Relaxed point defects in Al2NiO4 (P4122)

Each is one defect in a periodic cell, named by the atoms that it adds and removes. Nearby atoms may have rearranged, and its site needn't be the most stable one. Unless it was free, the lattice is the bulk crystal's, which may come from another functional.

One O vacancy (Al32Ni16O63), relaxed in r2SCAN+U:
111
Lattice="5.699 5.699 -7.9975 5.699 -5.699 -7.9975 -5.699 -5.699 -7.9975" pbc="T T T"
Ni 4.293 -5.698 -21.988
Al 7.15 -4.246 -20.992
O 4.178 -5.761 -19.932
O 7.214 -2.817 -19.872
Al 4.313 -4.267 -18.938
O 2.794 -7.221 -18.09
O 2.803 -1.518 -18.087
O 8.519 -1.502 -18.086
Al 7.171 -2.825 -17.969
O 2.805 -4.19 -17.897
O 5.769 -1.574 -17.93
Al 4.235 -7.159 -16.996
Al 4.245 -1.464 -16.996
O 1.517 -8.597 -16.09
O 4.176 -5.645 -16.056
Ni 5.702 -4.307 -16.145
O 1.518 -2.899 -16.088
O 7.225 -2.9 -16.09
Ni 0.002 -4.293 -15.993
Al 2.848 -4.302 -15.994
O 1.522 -5.644 -15.936
O 4.186 -2.908 -15.913
Al 1.452 -7.156 -14.995
Al 1.456 -1.455 -14.994
Al 7.152 -1.453 -14.992
O 2.899 -4.184 -14.091
O -0.058 -1.523 -14.054
O 5.639 -1.521 -14.058
Al -1.399 -8.555 -13.988
O -0.055 -7.227 -14.044
Ni -1.402 -5.704 -13.989
Ni 4.305 -5.694 -14.009
O 5.647 -4.175 -13.98
Al -1.399 -2.852 -13.994
Al 4.308 -2.858 -14.004
Ni 4.291 -0.002 -13.997
O -0.056 -9.876 -13.941
O 2.897 -7.218 -13.898
O -0.056 -4.18 -13.934
O 2.897 -1.515 -13.9
O 8.597 -1.519 -13.902
Al 1.458 -4.243 -12.993
Al 7.143 -4.248 -13.011
Al 7.159 1.452 -12.99
O -1.505 -8.518 -12.073
O -1.519 -2.804 -12.09
O 4.181 -2.801 -12.092
O 7.218 -0.064 -12.054
Al -2.844 -7.107 -11.991
Ni 0.004 -7.12 -11.989
Al 2.86 -7.089 -12.001
O 1.524 -5.761 -12.049
Ni -0.003 -1.41 -11.995
Al 2.841 -1.39 -11.984
Ni 5.695 -1.41 -11.998
Al 8.545 -1.403 -11.996
O 1.506 -0.047 -12.042
O -1.514 -5.767 -11.929
O 4.184 -5.752 -11.944
O 1.515 -2.798 -11.901
O 7.211 -2.806 -11.908
O 4.173 -0.056 -11.941
O 7.218 2.897 -11.9
Al -1.454 -4.247 -10.996
Al 4.245 -4.241 -10.998
Al 4.248 1.451 -10.999
O 0.061 -4.174 -10.054
O 5.757 -4.18 -10.054
O 2.775 -1.487 -10.089
O 5.757 1.521 -10.054
Ni 1.407 -5.694 -9.998
Al 7.093 -2.851 -10
Al 1.403 -2.828 -9.992
Ni 7.104 -0.002 -9.997
Ni 1.275 0.113 -9.986
Al 7.106 2.845 -9.997
O -2.898 -4.183 -9.904
O 2.801 -4.175 -9.903
O 0.048 -1.515 -9.936
O 5.748 -1.523 -9.941
O 2.801 1.519 -9.898
O 5.765 4.176 -9.939
Al 4.227 -1.45 -9.004
Al 4.263 4.249 -8.988
O -1.518 -5.646 -8.062
O 4.18 -5.637 -8.051
O 1.515 -2.898 -8.088
Al -2.85 -4.302 -7.999
Ni 0.001 -4.292 -7.996
Al 2.851 -4.295 -7.997
Ni 5.699 -4.288 -7.998
O 4.18 0.057 -8.05
Al 2.852 1.387 -7.987
O -4.177 -5.642 -7.94
O 1.523 -5.644 -7.945
O -1.519 -2.901 -7.902
O 4.179 -2.894 -7.903
O 1.524 0.056 -7.936
O 4.184 2.8 -7.903
Al 1.456 -1.456 -6.994
O -2.803 -4.183 -6.09
O 2.899 -4.185 -6.092
O -0.058 -1.526 -6.055
O 2.903 1.513 -6.09
Al -1.399 -2.852 -5.997
O -0.056 -4.179 -5.936
O 2.903 -1.522 -5.897
O -1.519 -2.8 -4.09
O 1.525 -0.059 -4.062
Ni 0.005 -1.408 -3.999
Ni 1.411 0 -2.003
